Relaxed point defects in Si2SnGeRb4 (I-4)

Each is one defect in a periodic cell, named by the atoms that it adds and removes. Nearby atoms may have rearranged, and its site needn't be the most stable one. Unless it was free, the lattice is the bulk crystal's, which may come from another functional.

Rb in place of one Si atom (Ge8Rb33Si15Sn8, charge +1, atomic moments summing to 0.7 μB), relaxed in r2SCAN+rVV10:
64
Lattice="-11.1021 0 0 0 -11.1021 0 0 0 18.163" pbc="T T T"
Rb -4.092 -9.929 0.025
Rb -1.263 -4.013 0.095
Si -0.545 -9.924 0.921
Si -10.428 -0.939 0.865
Sn -6.5 -6.719 1.101
Sn -4.912 -4.25 1.074
Rb -8.008 -9.88 2.09
Rb -8.405 -3.681 2.312
Rb -2.941 -7.169 2.414
Rb -2.681 -1.507 2.389
Rb -10.093 -7.311 2.869
Ge -4.864 -10.014 3.683
Si -0.671 -4.456 3.747
Ge -6.172 -1.139 3.692
Rb -9.831 -1.381 4.527
Rb -1.461 -9.885 4.592
Rb -4.103 -4.122 4.702
Rb -6.727 -6.773 4.828
Ge -6.75 -10.373 5.407
Si -1.042 -6.183 5.355
Si -10.091 -4.934 5.361
Ge -4.54 -0.604 5.603
Rb -7.151 -2.914 6.748
Rb -3.958 -8.21 6.808
Rb -9.458 -8.208 6.932
Rb -1.64 -2.894 6.919
Sn -1.283 -10.375 8.142
Sn -9.828 -0.723 8.117
Si -4.553 -4.913 8.235
Si -6.591 -6.223 8.306
Rb -6.669 -9.72 9.103
Rb -1.418 -6.674 9.06
Rb -9.675 -4.394 9.082
Rb -4.384 -1.453 9.183
Si -4.881 -6.568 9.958
Si -6.2 -4.526 9.956
Sn -10.381 -9.819 10.189
Sn -0.702 -1.275 10.206
Rb -2.886 -9.453 11.4
Rb -8.18 -7.143 11.406
Rb -8.203 -1.624 11.373
Rb -2.905 -3.99 11.484
Ge -10.514 -4.406 12.63
Ge -0.732 -6.626 12.653
Si -6.164 -10.092 12.778
Si -4.881 -1.049 12.801
Rb -4.291 -6.919 13.527
Rb -6.912 -4.163 13.485
Rb -9.684 -9.808 13.717
Rb -1.397 -1.275 13.768
Ge -9.93 -6.248 14.307
Si -4.531 -10.488 14.517
Si -6.592 -0.667 14.454
Ge -1.031 -4.922 14.604
Rb -1.639 -8.443 15.725
Rb -7.135 -8.463 15.832
Rb -9.607 -2.619 15.76
Rb -3.902 -2.721 15.851
Sn -6.864 -4.774 17.108
Sn -4.386 -6.321 17.227
Si -10.057 -10.384 17.319
Si -1.04 -0.505 17.412
Rb -10.002 -6.815 17.559
Rb -6.922 -1.188 17.942

Rb in place of one Si atom (Ge8Rb33Si15Sn8, charge +3), relaxed in r2SCAN+rVV10:
64
Lattice="-11.1021 0 0 0 -11.1021 0 0 0 18.163" pbc="T T T"
Si -10.425 -0.958 0.884
Si -0.542 -9.938 0.959
Sn -6.546 -6.672 1.138
Sn -4.895 -4.238 1.065
Rb -7.944 -9.902 2.027
Rb -8.348 -3.605 2.293
Rb -2.701 -1.478 2.337
Rb -3.048 -7.234 2.385
Rb -10.091 -7.344 2.784
Ge -4.867 -10.024 3.688
Ge -6.163 -1.141 3.709
Si -0.723 -4.381 3.889
Rb -9.772 -1.251 4.498
Rb -1.512 -9.892 4.62
Rb -4.227 -4.095 4.648
Rb -6.685 -6.849 4.825
Ge -6.731 -10.372 5.431
Si -1.066 -6.131 5.381
Si -10.151 -4.913 5.404
Ge -4.543 -0.617 5.62
Rb -7.111 -2.87 6.801
Rb -3.984 -8.286 6.869
Rb -9.403 -8.279 6.97
Rb -1.844 -2.705 6.992
Sn -1.259 -10.344 8.148
Sn -9.862 -0.781 8.079
Si -4.517 -4.946 8.164
Si -6.577 -6.219 8.263
Rb -6.67 -9.724 9.153
Rb -1.393 -6.688 9.162
Rb -9.645 -4.395 9.162
Rb -4.415 -1.426 9.281
Si -4.868 -6.581 9.915
Si -6.139 -4.526 9.914
Sn -10.352 -9.856 10.194
Sn -0.709 -1.267 10.214
Rb -2.887 -9.462 11.424
Rb -8.141 -7.15 11.405
Rb -8.193 -1.633 11.393
Rb -2.896 -4.001 11.505
Ge -10.532 -4.413 12.59
Ge -0.718 -6.655 12.651
Si -6.151 -10.101 12.759
Si -4.873 -1.059 12.807
Rb -4.292 -6.925 13.522
Rb -6.891 -4.167 13.47
Rb -9.673 -9.816 13.737
Rb -1.396 -1.267 13.787
Ge -9.886 -6.229 14.262
Si -6.594 -0.664 14.44
Si -4.531 -10.493 14.515
Ge -1.002 -4.95 14.598
Rb -1.644 -8.46 15.72
Rb -9.599 -2.605 15.726
Rb -7.112 -8.471 15.806
Rb -3.919 -2.728 15.817
Sn -6.862 -4.757 17.112
Sn -4.42 -6.346 17.245
Si -10.052 -10.398 17.348
Si -1.039 -0.499 17.432
Rb -9.968 -6.848 17.461
Rb -6.918 -1.179 17.871
Rb -4.097 -9.96 18.131
Rb -1.271 -4.016 18.161

Rb in place of one Si atom (Ge8Rb33Si15Sn8, charge -1, atomic moments summing to 0.8 μB), relaxed in r2SCAN+rVV10:
64
Lattice="-11.1021 0 0 0 -11.1021 0 0 0 18.163" pbc="T T T"
Rb -4.094 -9.948 0.074
Rb -1.256 -4.026 0.126
Si -0.549 -9.964 0.842
Si -10.443 -0.964 0.8
Sn -4.895 -4.232 1.034
Sn -6.454 -6.769 1.069
Rb -8.072 -9.895 2.155
Rb -8.449 -3.749 2.304
Rb -2.88 -7.141 2.425
Rb -2.672 -1.528 2.388
Rb -10.171 -7.31 2.89
Ge -4.856 -10.016 3.711
Si -0.704 -4.407 3.69
Ge -6.149 -1.145 3.717
Rb -9.839 -1.394 4.498
Rb -1.392 -9.922 4.573
Rb -4.073 -4.147 4.695
Rb -6.782 -6.821 4.786
Si -1.031 -6.124 5.424
Si -10.114 -4.925 5.387
Ge -6.705 -10.412 5.46
Ge -4.446 -0.642 5.582
Rb -3.927 -8.183 6.749
Rb -7.163 -2.933 6.694
Rb -1.63 -2.88 6.85
Rb -9.487 -8.212 6.863
Sn -9.836 -0.727 8.12
Sn -1.288 -10.379 8.156
Si -6.585 -6.224 8.299
Si -4.553 -4.905 8.256
Rb -6.689 -9.709 9.041
Rb -1.419 -6.672 9.024
Rb -9.698 -4.407 9.007
Rb -4.38 -1.45 9.116
Si -4.889 -6.564 9.969
Si -6.224 -4.529 9.959
Sn -10.38 -9.816 10.195
Sn -0.706 -1.291 10.21
Rb -8.209 -1.642 11.344
Rb -2.881 -9.451 11.38
Rb -8.196 -7.143 11.388
Rb -2.911 -3.986 11.459
Ge -0.737 -6.636 12.637
Ge -10.503 -4.429 12.613
Si -6.169 -10.1 12.753
Si -4.878 -1.053 12.769
Rb -4.283 -6.929 13.532
Rb -6.92 -4.166 13.487
Rb -9.672 -9.81 13.709
Rb -1.387 -1.288 13.756
Ge -9.955 -6.262 14.321
Si -6.578 -0.677 14.433
Si -4.522 -10.495 14.482
Ge -1.046 -4.916 14.571
Rb -1.621 -8.451 15.743
Rb -7.118 -8.486 15.849
Rb -9.616 -2.669 15.791
Rb -3.882 -2.728 15.854
Sn -6.849 -4.809 17.088
Sn -4.343 -6.326 17.214
Si -10.052 -10.416 17.254
Si -1.053 -0.547 17.343
Rb -9.962 -6.867 17.607
Rb -6.926 -1.209 17.965

Rb in place of one Si atom (Ge8Rb33Si15Sn8, charge -3), relaxed in r2SCAN+rVV10:
64
Lattice="-11.1021 0 0 0 -11.1021 0 0 0 18.163" pbc="T T T"
Rb -4.11 -9.954 0.101
Rb -1.257 -4.024 0.13
Si -0.531 -9.958 0.816
Si -10.447 -0.966 0.783
Sn -4.84 -4.165 0.998
Sn -6.452 -6.837 1.053
Rb -8.095 -9.915 2.18
Rb -8.42 -3.779 2.302
Rb -2.903 -7.113 2.428
Rb -2.67 -1.541 2.387
Rb -10.19 -7.299 2.942
Ge -4.869 -10.017 3.727
Si -0.706 -4.423 3.723
Ge -6.143 -1.158 3.723
Rb -9.846 -1.436 4.515
Rb -1.393 -9.962 4.553
Rb -4.078 -4.171 4.713
Rb -6.761 -6.824 4.77
Si -10.107 -4.861 5.404
Ge -6.709 -10.426 5.475
Si -1.092 -6.108 5.467
Ge -4.433 -0.648 5.58
Rb -3.886 -8.151 6.734
Rb -7.19 -2.958 6.688
Rb -9.511 -8.193 6.858
Rb -1.655 -2.907 6.871
Sn -1.288 -10.396 8.145
Sn -9.81 -0.741 8.135
Si -6.574 -6.213 8.301
Si -4.549 -4.873 8.286
Rb -6.713 -9.689 9.037
Rb -1.419 -6.672 9.019
Rb -9.712 -4.412 8.96
Rb -4.387 -1.438 9.089
Si -4.889 -6.55 9.979
Si -6.249 -4.533 9.981
Sn -10.378 -9.775 10.184
Sn -0.711 -1.306 10.202
Rb -8.219 -1.649 11.34
Rb -2.862 -9.438 11.364
Rb -8.206 -7.145 11.38
Rb -2.92 -3.966 11.461
Ge -0.742 -6.645 12.649
Ge -10.505 -4.442 12.608
Si -6.169 -10.078 12.728
Si -4.879 -1.035 12.725
Rb -4.269 -6.923 13.535
Rb -6.915 -4.155 13.512
Rb -9.666 -9.795 13.7
Rb -1.388 -1.292 13.754
Ge -9.96 -6.259 14.335
Si -4.515 -10.489 14.445
Si -6.571 -0.667 14.398
Ge -1.059 -4.906 14.564
Rb -7.105 -8.479 15.841
Rb -1.614 -8.442 15.764
Rb -9.619 -2.693 15.803
Rb -3.886 -2.73 15.837
Sn -6.853 -4.812 17.125
Si -10.028 -10.421 17.245
Sn -4.332 -6.321 17.233
Si -1.064 -0.554 17.334
Rb -9.913 -6.91 17.629
Rb -6.914 -1.214 17.938

Rb in place of one Si atom (Ge8Rb33Si15Sn8, charge +2, atomic moments summing to 0.3 μB), relaxed in r2SCAN+rVV10:
64
Lattice="-11.1021 0 0 0 -11.1021 0 0 0 18.163" pbc="T T T"
Rb -4.092 -9.946 0.003
Rb -1.266 -4.012 0.053
Si -0.542 -9.928 0.947
Si -10.422 -0.944 0.876
Sn -6.528 -6.686 1.126
Sn -4.91 -4.233 1.06
Rb -7.977 -9.883 2.066
Rb -8.388 -3.637 2.3
Rb -2.991 -7.184 2.396
Rb -2.685 -1.49 2.366
Rb -10.099 -7.288 2.769
Ge -4.86 -10.014 3.694
Ge -6.169 -1.133 3.701
Si -0.712 -4.421 3.762
Rb -9.803 -1.319 4.505
Rb -1.484 -9.879 4.612
Rb -4.175 -4.101 4.656
Rb -6.715 -6.824 4.83
Ge -6.747 -10.371 5.417
Si -1.005 -6.148 5.391
Si -10.149 -4.977 5.41
Ge -4.543 -0.604 5.617
Rb -3.978 -8.26 6.849
Rb -7.114 -2.88 6.788
Rb -1.764 -2.764 6.929
Rb -9.419 -8.251 6.972
Sn -9.853 -0.757 8.091
Sn -1.275 -10.352 8.151
Si -4.522 -4.938 8.195
Si -6.581 -6.219 8.28
Rb -6.666 -9.726 9.129
Rb -1.4 -6.685 9.131
Rb -9.663 -4.389 9.13
Rb -4.396 -1.442 9.253
Si -4.873 -6.575 9.935
Si -6.163 -4.523 9.923
Sn -10.357 -9.852 10.189
Sn -0.714 -1.276 10.204
Rb -2.884 -9.462 11.422
Rb -8.156 -7.149 11.403
Rb -8.2 -1.632 11.384
Rb -2.9 -4.003 11.498
Ge -10.526 -4.415 12.609
Ge -0.723 -6.65 12.658
Si -6.155 -10.104 12.766
Si -4.876 -1.063 12.809
Rb -4.291 -6.929 13.526
Rb -6.901 -4.169 13.472
Rb -9.678 -9.811 13.725
Rb -1.395 -1.276 13.78
Ge -9.902 -6.247 14.278
Si -6.597 -0.671 14.445
Si -4.534 -10.497 14.519
Ge -1.01 -4.943 14.606
Rb -1.643 -8.453 15.724
Rb -9.605 -2.614 15.742
Rb -7.124 -8.468 15.823
Rb -3.906 -2.729 15.833
Sn -6.87 -4.764 17.108
Sn -4.41 -6.335 17.239
Si -10.054 -10.383 17.337
Si -1.037 -0.5 17.428
Rb -9.992 -6.822 17.492
Rb -6.918 -1.177 17.903

Rb in place of one Si atom (Ge8Rb33Si15Sn8, charge -2, atomic moments summing to 0.6 μB), relaxed in r2SCAN+rVV10:
64
Lattice="-11.1021 0 0 0 -11.1021 0 0 0 18.163" pbc="T T T"
Rb -4.116 -9.96 0.086
Rb -1.281 -4.025 0.113
Si -0.558 -9.971 0.809
Si -10.451 -0.972 0.769
Sn -6.493 -6.898 1.014
Sn -4.895 -4.152 1.031
Rb -8.096 -9.97 2.201
Rb -8.43 -3.768 2.293
Rb -2.893 -7.093 2.416
Rb -2.65 -1.502 2.382
Rb -10.143 -7.284 2.841
Si -0.706 -4.37 3.718
Ge -4.847 -10.026 3.753
Ge -6.124 -1.154 3.752
Rb -1.388 -9.906 4.55
Rb -9.823 -1.379 4.497
Rb -4.085 -4.154 4.671
Rb -6.785 -6.868 4.759
Si -1.01 -6.106 5.435
Si -10.101 -4.898 5.388
Ge -6.666 -10.446 5.527
Ge -4.394 -0.669 5.597
Rb -3.933 -8.19 6.744
Rb -7.151 -2.926 6.699
Rb -9.489 -8.218 6.858
Rb -1.638 -2.868 6.852
Sn -1.285 -10.384 8.143
Sn -9.835 -0.728 8.127
Si -6.578 -6.221 8.29
Si -4.549 -4.894 8.266
Rb -1.426 -6.677 9.034
Rb -9.707 -4.415 8.991
Rb -6.702 -9.691 9.056
Rb -4.396 -1.442 9.114
Si -4.891 -6.56 9.969
Si -6.231 -4.53 9.957
Sn -10.389 -9.802 10.192
Sn -0.716 -1.297 10.204
Rb -8.22 -1.65 11.349
Rb -2.894 -9.448 11.391
Rb -8.201 -7.136 11.397
Rb -2.919 -3.987 11.467
Ge -0.747 -6.635 12.639
Ge -10.498 -4.437 12.608
Si -6.171 -10.101 12.718
Si -4.879 -1.057 12.741
Rb -6.923 -4.168 13.514
Rb -4.281 -6.927 13.563
Rb -9.662 -9.811 13.733
Rb -1.395 -1.286 13.765
Ge -9.969 -6.262 14.325
Si -6.579 -0.674 14.403
Si -4.53 -10.492 14.45
Ge -1.054 -4.911 14.563
Rb -7.112 -8.469 15.822
Rb -1.628 -8.446 15.77
Rb -9.602 -2.673 15.813
Rb -3.898 -2.721 15.858
Sn -6.861 -4.818 17.129
Si -10.036 -10.411 17.243
Sn -4.333 -6.294 17.25
Si -1.059 -0.551 17.306
Rb -9.946 -6.894 17.604
Rb -6.9 -1.182 17.963

Sn in place of one Rb atom (Ge8Rb31Si16Sn9, charge +1), relaxed in r2SCAN+rVV10:
64
Lattice="-11.1021 0 0 0 -11.1021 0 0 0 18.163" pbc="T T T"
Rb -4.411 -10.146 0.142
Rb -1.092 -3.961 0.148
Rb -9.972 -6.91 0.187
Si -0.876 -9.907 0.855
Sn -4.919 -4.173 0.939
Sn -6.22 -6.796 1.028
Si -10.592 -0.771 1.059
Rb -8.289 -9.583 2.349
Rb -2.679 -7.109 2.328
Rb -8.379 -3.786 2.292
Rb -2.705 -1.509 2.424
Ge -6.145 -1.044 3.63
Ge -4.822 -9.938 3.719
Si -10.4 -6.537 3.731
Si -0.595 -4.481 3.71
Rb -1.228 -9.666 4.428
Rb -9.733 -1.319 4.523
Rb -6.907 -6.845 4.635
Rb -4.129 -4.224 4.6
Si -0.967 -6.141 5.425
Si -10.016 -4.845 5.404
Ge -6.613 -10.421 5.515
Ge -4.392 -0.641 5.506
Rb -3.934 -8.19 6.706
Rb -7.049 -2.842 6.679
Rb -9.422 -8.195 6.799
Rb -1.592 -2.825 6.787
Sn -1.212 -10.364 8.101
Sn -9.749 -0.668 8.141
Si -6.524 -6.187 8.238
Si -4.507 -4.855 8.22
Rb -9.612 -4.366 8.948
Rb -6.651 -9.658 9.047
Rb -1.405 -6.652 8.975
Rb -4.363 -1.361 9.024
Si -4.839 -6.522 9.928
Si -6.186 -4.494 9.913
Sn -10.356 -9.773 10.219
Sn -0.659 -1.257 10.199
Rb -2.878 -9.448 11.308
Rb -8.037 -7.167 11.432
Rb -2.991 -3.856 11.389
Rb -8.135 -1.587 11.358
Ge -10.45 -4.568 12.589
Si -6.116 -10.02 12.704
Ge -0.728 -6.708 12.703
Si -4.815 -0.969 12.7
Rb -4.343 -6.942 13.53
Rb -6.689 -3.999 13.455
Rb -1.344 -1.287 13.85
Rb -9.622 -10.096 13.881
Si -4.432 -10.399 14.395
Si -6.471 -0.584 14.389
Ge -10.097 -6.494 14.498
Ge -1.238 -4.951 14.47
Sn -9.926 -3.873 15.218
Rb -1.706 -8.579 15.874
Rb -7.123 -8.549 15.974
Rb -3.947 -2.498 15.986
Sn -6.807 -4.974 16.972
Sn -4.174 -6.269 17.157
Rb -7.8 -1.577 17.408
Si -1.035 -0.597 17.39
Si -10.195 -10.276 17.462

Sn in place of one Rb atom (Ge8Rb31Si16Sn9, charge +3), relaxed in r2SCAN+rVV10:
64
Lattice="-11.1021 0 0 0 -11.1021 0 0 0 18.163" pbc="T T T"
Rb -4.177 -9.965 0.038
Rb -9.889 -6.928 0.014
Rb -1.192 -4.219 0.159
Si -0.562 -10.267 0.822
Si -10.357 -1.167 0.754
Sn -6.197 -6.879 1.019
Sn -4.823 -4.311 1.016
Rb -8.37 -3.948 2.304
Rb -8.313 -9.546 2.411
Rb -2.695 -7.193 2.375
Rb -2.738 -1.648 2.456
Ge -4.821 -10.005 3.593
Si -10.467 -6.586 3.621
Ge -6.192 -1.092 3.563
Si -0.628 -4.502 3.659
Rb -1.29 -9.719 4.543
Rb -9.739 -1.404 4.479
Rb -6.933 -6.842 4.649
Rb -4.169 -4.295 4.668
Si -10.038 -4.92 5.323
Ge -6.605 -10.424 5.422
Si -1.002 -6.173 5.363
Ge -4.437 -0.692 5.431
Rb -3.986 -8.195 6.685
Rb -7.072 -2.855 6.677
Rb -9.471 -8.185 6.797
Rb -1.619 -2.874 6.779
Sn -1.291 -10.363 8.116
Sn -9.81 -0.636 8.066
Si -6.566 -6.18 8.182
Si -4.546 -4.856 8.216
Rb -9.639 -4.38 8.877
Rb -6.689 -9.653 9.015
Rb -1.441 -6.63 8.999
Rb -4.383 -1.369 9.007
Si -4.888 -6.569 9.864
Si -6.232 -4.543 9.926
Sn -0.675 -1.306 10.131
Sn -10.419 -9.787 10.205
Rb -8.076 -1.605 11.236
Rb -2.953 -9.447 11.306
Rb -8.075 -7.143 11.391
Rb -3.132 -3.888 11.402
Ge -10.708 -4.528 12.408
Ge -0.706 -6.731 12.683
Si -6.155 -10.05 12.797
Si -4.914 -1.025 12.803
Rb -4.499 -6.843 13.415
Rb -1.419 -1.222 13.6
Rb -9.578 -9.974 13.69
Rb -7.53 -3.83 13.852
Si -4.431 -10.435 14.462
Ge -10.121 -6.475 14.486
Si -6.511 -0.556 14.553
Ge -0.378 -4.463 14.772
Rb -1.688 -8.536 15.705
Rb -3.942 -2.738 15.779
Rb -7.103 -8.452 15.877
Sn -9.953 -1.91 16.325
Sn -4.191 -6.294 17.101
Sn -6.817 -4.906 17.118
Si -10.069 -10.454 17.247
Si -1.087 -0.718 17.285
Rb -6.834 -1.275 18.131

Sn in place of one Rb atom (Ge8Rb31Si16Sn9, charge -1, atomic moments summing to 0.9 μB), relaxed in r2SCAN+rVV10:
64
Lattice="-11.1021 0 0 0 -11.1021 0 0 0 18.163" pbc="T T T"
Rb -4.412 -10.095 0.056
Rb -1.103 -3.897 0.101
Si -0.895 -9.789 0.876
Sn -6.215 -6.779 1.038
Sn -4.854 -4.181 0.979
Si -10.654 -0.691 1.11
Rb -8.387 -3.783 2.236
Rb -8.335 -9.52 2.324
Rb -2.671 -7.075 2.333
Rb -2.744 -1.477 2.399
Ge -4.851 -9.958 3.726
Si -10.396 -6.517 3.708
Si -0.587 -4.462 3.736
Ge -6.196 -1.048 3.664
Rb -1.256 -9.66 4.407
Rb -9.752 -1.34 4.52
Rb -6.916 -6.838 4.627
Rb -4.127 -4.213 4.612
Si -0.963 -6.156 5.413
Si -10.011 -4.863 5.427
Ge -6.648 -10.404 5.524
Ge -4.44 -0.651 5.539
Rb -3.936 -8.216 6.722
Rb -7.068 -2.881 6.716
Rb -9.422 -8.216 6.797
Rb -1.603 -2.856 6.815
Sn -1.184 -10.39 8.068
Sn -9.742 -0.753 8.131
Si -6.539 -6.196 8.221
Si -4.5 -4.886 8.214
Rb -1.399 -6.707 8.996
Rb -6.655 -9.684 9.084
Rb -9.626 -4.416 9.053
Rb -4.353 -1.405 9.121
Si -4.847 -6.579 9.89
Si -6.167 -4.537 9.924
Sn -10.325 -9.828 10.184
Sn -0.667 -1.278 10.181
Rb -2.807 -9.46 11.352
Rb -8.107 -7.178 11.434
Rb -2.903 -3.975 11.42
Rb -8.182 -1.621 11.47
Ge -0.686 -6.844 12.564
Ge -10.442 -4.578 12.587
Si -6.076 -10.031 12.688
Si -4.792 -0.995 12.743
Rb -4.288 -6.883 13.519
Rb -6.862 -4.038 13.54
Rb -9.66 -10.031 13.889
Rb -1.247 -1.406 13.887
Si -4.375 -10.371 14.373
Ge -10.005 -6.44 14.403
Ge -1.222 -5.033 14.377
Si -6.428 -0.535 14.438
Sn -9.999 -3.789 15.344
Rb -1.634 -8.476 15.8
Rb -7.108 -8.457 15.904
Rb -3.914 -2.549 15.94
Sn -6.731 -4.934 16.993
Sn -4.108 -6.272 17.213
Rb -7.941 -1.608 17.322
Si -1.083 -0.496 17.438
Si -10.218 -10.218 17.504
Rb -9.977 -6.786 18.147

Sn in place of one Rb atom (Ge8Rb31Si16Sn9, charge -3), relaxed in r2SCAN+rVV10:
64
Lattice="-11.1021 0 0 0 -11.1021 0 0 0 18.163" pbc="T T T"
Rb -4.102 -9.957 0.034
Rb -9.908 -6.976 0.003
Rb -1.12 -4.131 0.038
Si -0.593 -10.046 0.816
Si -10.387 -0.986 0.827
Sn -4.796 -4.23 0.995
Sn -6.276 -6.757 1.145
Rb -2.709 -7.159 2.31
Rb -8.403 -3.825 2.345
Rb -2.602 -1.517 2.339
Rb -8.387 -9.49 2.515
Si -10.612 -6.306 3.458
Ge -6.115 -1.111 3.535
Ge -4.758 -10.012 3.598
Si -0.82 -4.264 3.597
Rb -1.204 -9.562 4.46
Rb -9.752 -1.173 4.545
Rb -4.313 -4.413 4.67
Rb -7.732 -7.214 5.218
Si -10.184 -4.702 5.197
Si -1.063 -6.039 5.26
Ge -4.258 -0.765 5.326
Ge -6.451 -10.527 5.462
Rb -3.916 -8.128 6.661
Rb -6.992 -2.819 6.7
Rb -1.676 -2.822 6.805
Sn -10.107 -8.96 7.169
Sn -9.753 -0.749 8.106
Sn -1.445 -10.397 8.163
Si -6.379 -6.034 8.171
Si -4.332 -4.753 8.386
Rb -6.865 -9.503 8.801
Rb -9.639 -4.518 8.764
Rb -1.312 -6.759 9.007
Rb -4.419 -1.268 9.182
Si -4.84 -6.516 9.945
Si -6.131 -4.451 9.958
Sn -10.383 -9.795 10.098
Sn -0.723 -1.479 10.224
Rb -8.211 -7.106 11.26
Rb -8.269 -1.692 11.326
Rb -2.853 -9.545 11.402
Rb -2.818 -3.998 11.485
Ge -10.413 -4.541 12.685
Si -6.186 -10.119 12.787
Ge -0.665 -6.732 12.759
Si -4.908 -1.075 12.862
Rb -4.227 -6.977 13.484
Rb -6.874 -4.182 13.483
Rb -9.706 -9.833 13.621
Rb -1.424 -1.362 13.769
Si -4.555 -10.482 14.543
Si -6.625 -0.654 14.509
Ge -9.964 -6.306 14.562
Ge -1.046 -4.912 14.568
Rb -9.544 -2.673 15.749
Rb -1.553 -8.448 15.803
Rb -7.206 -8.438 15.868
Rb -3.908 -2.697 15.872
Sn -4.309 -6.314 17.143
Sn -6.845 -4.821 17.145
Si -10.038 -10.435 17.273
Si -0.978 -0.642 17.321
Rb -6.958 -1.139 18.14

Sn in place of one Rb atom (Ge8Rb31Si16Sn9, charge +2, atomic moments summing to 0.4 μB), relaxed in r2SCAN+rVV10:
64
Lattice="-11.1021 0 0 0 -11.1021 0 0 0 18.163" pbc="T T T"
Rb -4.163 -9.968 0.001
Rb -1.199 -4.228 0.132
Si -10.353 -1.164 0.737
Si -0.57 -10.261 0.798
Sn -6.218 -6.889 1.044
Sn -4.819 -4.326 1.048
Rb -8.376 -3.955 2.29
Rb -8.321 -9.553 2.395
Rb -2.695 -7.199 2.372
Rb -2.739 -1.642 2.44
Ge -4.819 -10.01 3.593
Si -10.469 -6.588 3.619
Ge -6.199 -1.095 3.569
Si -0.632 -4.505 3.661
Rb -1.291 -9.718 4.531
Rb -9.741 -1.407 4.471
Rb -6.938 -6.846 4.655
Rb -4.163 -4.289 4.684
Si -10.036 -4.924 5.32
Ge -6.606 -10.415 5.417
Si -1.003 -6.175 5.364
Ge -4.438 -0.695 5.431
Rb -3.982 -8.192 6.698
Rb -7.07 -2.856 6.688
Rb -9.467 -8.188 6.798
Rb -1.618 -2.878 6.783
Sn -9.805 -0.655 8.046
Sn -1.283 -10.355 8.087
Si -6.561 -6.169 8.181
Si -4.523 -4.864 8.216
Rb -9.638 -4.378 8.912
Rb -6.69 -9.648 9.048
Rb -1.425 -6.637 9.062
Rb -4.377 -1.381 9.052
Si -4.89 -6.569 9.865
Si -6.211 -4.529 9.915
Sn -0.682 -1.3 10.1
Sn -10.402 -9.801 10.171
Rb -2.923 -9.423 11.346
Rb -8.102 -1.625 11.282
Rb -8.109 -7.11 11.388
Rb -3.069 -3.924 11.432
Ge -10.582 -4.561 12.453
Si -6.138 -10.047 12.793
Ge -0.861 -6.61 12.771
Si -4.899 -1.025 12.805
Rb -4.528 -6.81 13.439
Rb -1.392 -1.268 13.582
Rb -9.595 -9.923 13.673
Rb -7.519 -3.824 13.903
Ge -10.062 -6.412 14.422
Si -4.415 -10.425 14.458
Si -6.494 -0.552 14.553
Ge -0.597 -4.561 14.732
Rb -1.653 -8.462 15.684
Rb -3.92 -2.776 15.761
Rb -7.112 -8.435 15.851
Sn -9.978 -1.96 16.296
Sn -4.201 -6.318 17.146
Sn -6.801 -4.907 17.144
Si -10.058 -10.474 17.238
Si -1.079 -0.72 17.265
Rb -9.895 -6.917 18.103
Rb -6.836 -1.283 18.099

Sn in place of one Rb atom (Ge8Rb31Si16Sn9, charge -2, atomic moments summing to 0.4 μB), relaxed in r2SCAN+rVV10:
64
Lattice="-11.1021 0 0 0 -11.1021 0 0 0 18.163" pbc="T T T"
Rb -4.095 -9.95 0.035
Rb -1.121 -4.126 0.05
Si -0.591 -10.041 0.821
Si -10.386 -0.983 0.835
Sn -4.802 -4.23 0.994
Sn -6.273 -6.752 1.15
Rb -2.707 -7.157 2.31
Rb -8.401 -3.826 2.336
Rb -2.607 -1.512 2.353
Rb -8.381 -9.492 2.484
Si -10.612 -6.307 3.468
Ge -4.759 -10.008 3.62
Si -0.819 -4.27 3.62
Ge -6.122 -1.103 3.553
Rb -1.167 -9.55 4.454
Rb -9.771 -1.183 4.508
Rb -4.327 -4.406 4.657
Rb -7.701 -7.197 5.173
Si -10.174 -4.703 5.209
Si -1.054 -6.047 5.281
Ge -4.279 -0.762 5.355
Ge -6.466 -10.514 5.479
Rb -3.935 -8.127 6.643
Rb -7.009 -2.82 6.69
Rb -1.698 -2.854 6.801
Sn -10.048 -8.884 7.245
Sn -1.384 -10.466 8.089
Sn -9.861 -0.768 8.07
Si -6.389 -6.046 8.16
Si -4.341 -4.764 8.37
Rb -9.636 -4.568 8.761
Rb -6.835 -9.516 8.854
Rb -1.342 -6.733 9.018
Rb -4.407 -1.305 9.17
Si -4.847 -6.527 9.933
Si -6.14 -4.462 9.945
Sn -10.388 -9.788 10.104
Sn -0.704 -1.419 10.287
Rb -8.217 -7.104 11.265
Rb -8.233 -1.677 11.329
Rb -2.86 -9.517 11.398
Rb -2.829 -4.013 11.5
Ge -0.667 -6.73 12.735
Ge -10.419 -4.534 12.664
Si -6.184 -10.119 12.764
Si -4.897 -1.072 12.842
Rb -4.24 -6.966 13.501
Rb -6.867 -4.195 13.493
Rb -9.714 -9.846 13.629
Rb -1.424 -1.359 13.823
Si -4.554 -10.478 14.521
Ge -9.955 -6.298 14.524
Si -6.614 -0.66 14.484
Ge -1.043 -4.919 14.554
Rb -1.552 -8.443 15.806
Rb -9.536 -2.677 15.757
Rb -7.199 -8.439 15.87
Rb -3.919 -2.704 15.886
Sn -4.307 -6.313 17.146
Sn -6.844 -4.827 17.141
Si -10.039 -10.435 17.275
Si -0.98 -0.638 17.329
Rb -6.954 -1.138 18.135
Rb -9.914 -6.967 18.157
